Relaxed structures from a DFT study of CH3NCH2 adsorbed on Si-terminated HfSi(210) (axes b < c < a)

They can include metastable forms and reference structures, such as a clean host or a free molecule. Learned potentials proposed many of the starting structures, and made any amorphous part.

A slab (C2H5Hf24NSi24), relaxed in rev-vdW-DF2 with the first 20 atoms held:
56
Lattice="11.48 0 0 -4.7718 9.3161 0 0 0 22.5" pbc="T T F"
Si 0.788 1.233 6
Si 4.815 4.577 6
Si -1.598 5.891 6
Si 2.429 9.235 6
Hf 9.566 1.217 6.156
Hf 3.223 2.393 6.156
Hf 7.18 5.875 6.156
Hf 0.837 7.051 6.156
Hf 6.514 2.595 6.669
Hf 0.172 3.771 6.669
Hf 4.129 7.253 6.669
Hf -2.214 8.428 6.669
Si 4.923 0.411 6.825
Si 8.95 3.754 6.825
Si 2.537 5.069 6.825
Si 6.564 8.412 6.825
Si 2.329 3.303 8.543
Si 7.395 4.618 8.543
Si -0.057 7.961 8.543
Si 5.009 9.276 8.543
Hf 4.684 4.614 8.746
Hf 2.305 9.297 8.739
Hf 0.73 1.109 8.764
Hf -1.652 5.775 8.764
Hf 4.028 1.339 9.242
Hf 1.643 5.984 9.226
Hf 6.793 7.142 9.243
Hf 9.158 2.473 9.305
Si 0.066 3.754 9.35
Si 4.069 7.188 9.328
Si 6.448 2.537 9.394
Si -2.317 8.428 9.35
Si 2.513 7.901 11.148
Hf 2.262 3.344 11.18
Hf 7.33 4.609 11.176
Hf -0.158 8.014 11.171
Si -0.135 2.117 11.319
Si -2.551 6.784 11.347
Hf 4.905 9.203 11.273
Si 4.965 3.329 11.38
Hf 1.589 0.125 11.627
Hf -0.737 4.864 11.586
Hf 4.358 5.912 11.601
Hf 6.807 1.205 11.729
Si 4.013 1.198 12.069
Si 9.089 2.868 12.118
Si 1.652 5.849 12.068
Si 6.625 7.26 12.061
N 8.424 0.487 13.14
C 9.036 1.726 13.664
H 2.936 7.937 13.89
H 10.037 1.539 14.107
C 3.421 8.855 14.248
H 8.411 2.195 14.453
H 4.379 8.584 14.727
H 2.773 9.313 15.02

A slab (C2H5Hf24NSi24), relaxed in rev-vdW-DF2 with the first 20 atoms held:
56
Lattice="11.48 0 0 -4.7718 9.3161 0 0 0 22.5" pbc="T T F"
Si 0.788 1.233 6
Si 4.815 4.577 6
Si -1.598 5.891 6
Si 2.429 9.235 6
Hf 9.566 1.217 6.156
Hf 3.223 2.393 6.156
Hf 7.18 5.875 6.156
Hf 0.837 7.051 6.156
Hf 6.514 2.595 6.669
Hf 0.172 3.771 6.669
Hf 4.129 7.253 6.669
Hf -2.214 8.428 6.669
Si 4.923 0.411 6.825
Si 8.95 3.754 6.825
Si 2.537 5.069 6.825
Si 6.564 8.412 6.825
Si 2.329 3.303 8.543
Si 7.395 4.618 8.543
Si -0.057 7.961 8.543
Si 5.009 9.276 8.543
Hf 4.685 4.609 8.744
Hf 2.292 9.259 8.75
Hf 0.746 1.105 8.768
Hf -1.646 5.763 8.754
Hf 9.18 2.484 9.248
Hf 1.632 5.987 9.217
Hf 4.06 1.328 9.29
Si 0.073 3.752 9.342
Hf 6.798 7.145 9.258
Si 4.072 7.166 9.336
Si 6.468 2.526 9.362
Si -2.297 8.415 9.363
Hf 2.218 3.364 11.176
Si 4.942 3.355 11.222
Hf 7.378 4.534 11.189
Si 2.632 7.913 11.207
Hf -0.119 8.025 11.233
Hf 5.005 9.174 11.192
Si -2.525 6.735 11.348
Si -0.158 2.079 11.36
Hf 1.542 0.058 11.634
Hf -0.799 4.731 11.619
Hf 4.357 5.886 11.617
Hf 6.66 1.177 11.677
Si 1.614 5.848 12.048
Si 3.82 1.302 12.103
Si 9.001 2.519 12.06
Si 6.642 7.182 12.078
C 0.79 9.075 13.287
N 5.206 1.159 13.37
H -0.07 8.379 13.504
H 1.612 8.794 13.967
H 5.089 2.929 14.498
C 5.225 1.851 14.664
H 6.196 1.687 15.156
H 4.42 1.479 15.321

A slab (C2H5Hf24NSi24), relaxed in rev-vdW-DF2 with the first 20 atoms held:
56
Lattice="11.48 0 0 -4.7718 9.3161 0 0 0 22.5" pbc="T T F"
Si 0.788 1.233 6
Si 4.815 4.577 6
Si -1.598 5.891 6
Si 2.429 9.235 6
Hf 9.566 1.217 6.156
Hf 3.223 2.393 6.156
Hf 7.18 5.875 6.156
Hf 0.837 7.051 6.156
Hf 6.514 2.595 6.669
Hf 0.172 3.771 6.669
Hf 4.129 7.253 6.669
Hf -2.214 8.428 6.669
Si 4.923 0.411 6.825
Si 8.95 3.754 6.825
Si 2.537 5.069 6.825
Si 6.564 8.412 6.825
Si 2.329 3.303 8.543
Si 7.395 4.618 8.543
Si -0.057 7.961 8.543
Si 5.009 9.276 8.543
Hf 2.308 9.293 8.734
Hf 0.732 1.114 8.771
Hf 4.69 4.609 8.758
Hf -1.65 5.781 8.759
Hf 4.038 1.339 9.24
Hf 1.64 5.985 9.209
Hf 6.796 7.138 9.244
Hf 9.174 2.483 9.252
Si 0.072 3.763 9.344
Si 4.077 7.18 9.34
Si 6.461 2.538 9.422
Si -2.317 8.425 9.35
Si 2.528 7.881 11.133
Hf 2.259 3.338 11.177
Hf 7.359 4.587 11.182
Hf -0.157 8 11.179
Hf 4.92 9.217 11.296
Si -0.149 2.105 11.37
Si 4.979 3.319 11.378
Si -2.536 6.762 11.37
Hf 1.602 0.111 11.626
Hf -0.771 4.796 11.607
Hf 4.365 5.892 11.618
Hf 6.855 1.146 11.864
Si 9.081 2.719 11.992
Si 3.99 1.212 12.053
Si 1.636 5.857 12.063
Si 6.643 7.232 12.058
C 8.425 0.013 13.445
H 3.641 8.254 13.723
N 7.196 0.655 13.786
H 9.331 0.492 13.887
C 6.683 0.501 15.125
H 5.684 0.953 15.194
H 1.839 8.746 15.395
H 7.347 0.987 15.864

A slab (C2H5Hf24NSi24), relaxed in rev-vdW-DF2 with the first 20 atoms held:
56
Lattice="11.48 0 0 -4.7718 9.3161 0 0 0 22.5" pbc="T T F"
Si 0.788 1.233 6
Si 4.815 4.577 6
Si -1.598 5.891 6
Si 2.429 9.235 6
Hf 9.566 1.217 6.156
Hf 3.223 2.393 6.156
Hf 7.18 5.875 6.156
Hf 0.837 7.051 6.156
Hf 6.514 2.595 6.669
Hf 0.172 3.771 6.669
Hf 4.129 7.253 6.669
Hf -2.214 8.428 6.669
Si 4.923 0.411 6.825
Si 8.95 3.754 6.825
Si 2.537 5.069 6.825
Si 6.564 8.412 6.825
Si 2.329 3.303 8.543
Si 7.395 4.618 8.543
Si -0.057 7.961 8.543
Si 5.009 9.276 8.543
Hf 4.685 4.611 8.741
Hf 2.291 9.274 8.75
Hf 0.746 1.108 8.765
Hf -1.651 5.766 8.755
Hf 1.63 5.986 9.204
Hf 4.064 1.327 9.285
Hf 9.174 2.482 9.253
Si 0.063 3.755 9.337
Hf 6.8 7.147 9.256
Si 4.076 7.168 9.323
Si 6.47 2.53 9.376
Si -2.298 8.419 9.361
Hf 2.203 3.397 11.162
Si 4.939 3.365 11.221
Hf 7.371 4.545 11.196
Si 2.634 7.912 11.154
Hf 5 9.184 11.184
Si -0.162 2.093 11.348
Hf -0.118 8.058 11.312
Si -2.524 6.748 11.362
Hf 1.52 0.062 11.615
Hf -0.803 4.742 11.615
Hf 4.353 5.892 11.608
Hf 6.697 1.187 11.701
Si 1.607 5.857 12.022
Si 3.771 1.355 12.073
Si 9.002 2.539 12.066
Si 6.632 7.19 12.078
N 0.846 9.07 13.153
C 5.028 1.036 13.512
H 5.83 1.858 13.65
H 2.14 7.616 14.014
C 1.554 8.495 14.309
H 4.538 1.047 14.503
H 2.239 9.235 14.766
H 0.823 8.182 15.077

A slab (C2H5Hf24NSi24), relaxed in rev-vdW-DF2 with the first 20 atoms held:
56
Lattice="11.48 0 0 -4.7718 9.3161 0 0 0 22.5" pbc="T T F"
Si 0.788 1.233 6
Si 4.815 4.577 6
Si -1.598 5.891 6
Si 2.429 9.235 6
Hf 9.566 1.217 6.156
Hf 3.223 2.393 6.156
Hf 7.18 5.875 6.156
Hf 0.837 7.051 6.156
Hf 6.514 2.595 6.669
Hf 0.172 3.771 6.669
Hf 4.129 7.253 6.669
Hf -2.214 8.428 6.669
Si 4.923 0.411 6.825
Si 8.95 3.754 6.825
Si 2.537 5.069 6.825
Si 6.564 8.412 6.825
Si 2.329 3.303 8.543
Si 7.395 4.618 8.543
Si -0.057 7.961 8.543
Si 5.009 9.276 8.543
Hf 0.733 1.114 8.741
Hf 4.689 4.625 8.756
Hf -1.648 5.768 8.76
Hf 2.296 9.274 8.752
Hf 4.027 1.346 9.233
Hf 9.177 2.482 9.242
Hf 1.638 5.998 9.249
Si 6.448 2.533 9.347
Hf 6.805 7.174 9.283
Si 0.078 3.761 9.352
Si 4.061 7.194 9.361
Si -2.301 8.432 9.381
Hf 2.234 3.344 11.185
Hf 7.365 4.506 11.18
Hf -0.153 7.99 11.19
Hf 4.942 9.204 11.173
Si -0.159 2.069 11.321
Si 4.944 3.323 11.347
Si -2.526 6.696 11.264
Si 2.542 7.981 11.36
Hf 6.729 1.246 11.616
Hf -0.808 4.733 11.627
Hf 4.293 5.883 11.618
Hf 1.562 0.056 11.842
Si 4.002 1.211 12.034
Si 9.033 2.533 12.06
Si 1.576 5.844 12.073
Si 6.59 7.116 12.139
N -3.368 9.037 13.828
C 7.312 7.833 13.869
H 7.871 6.984 14.314
H 6.377 7.982 14.45
H 2.548 1.04 14.976
C 1.91 0.156 15.109
H -2.265 8.675 15.593
H 1.083 0.417 15.797
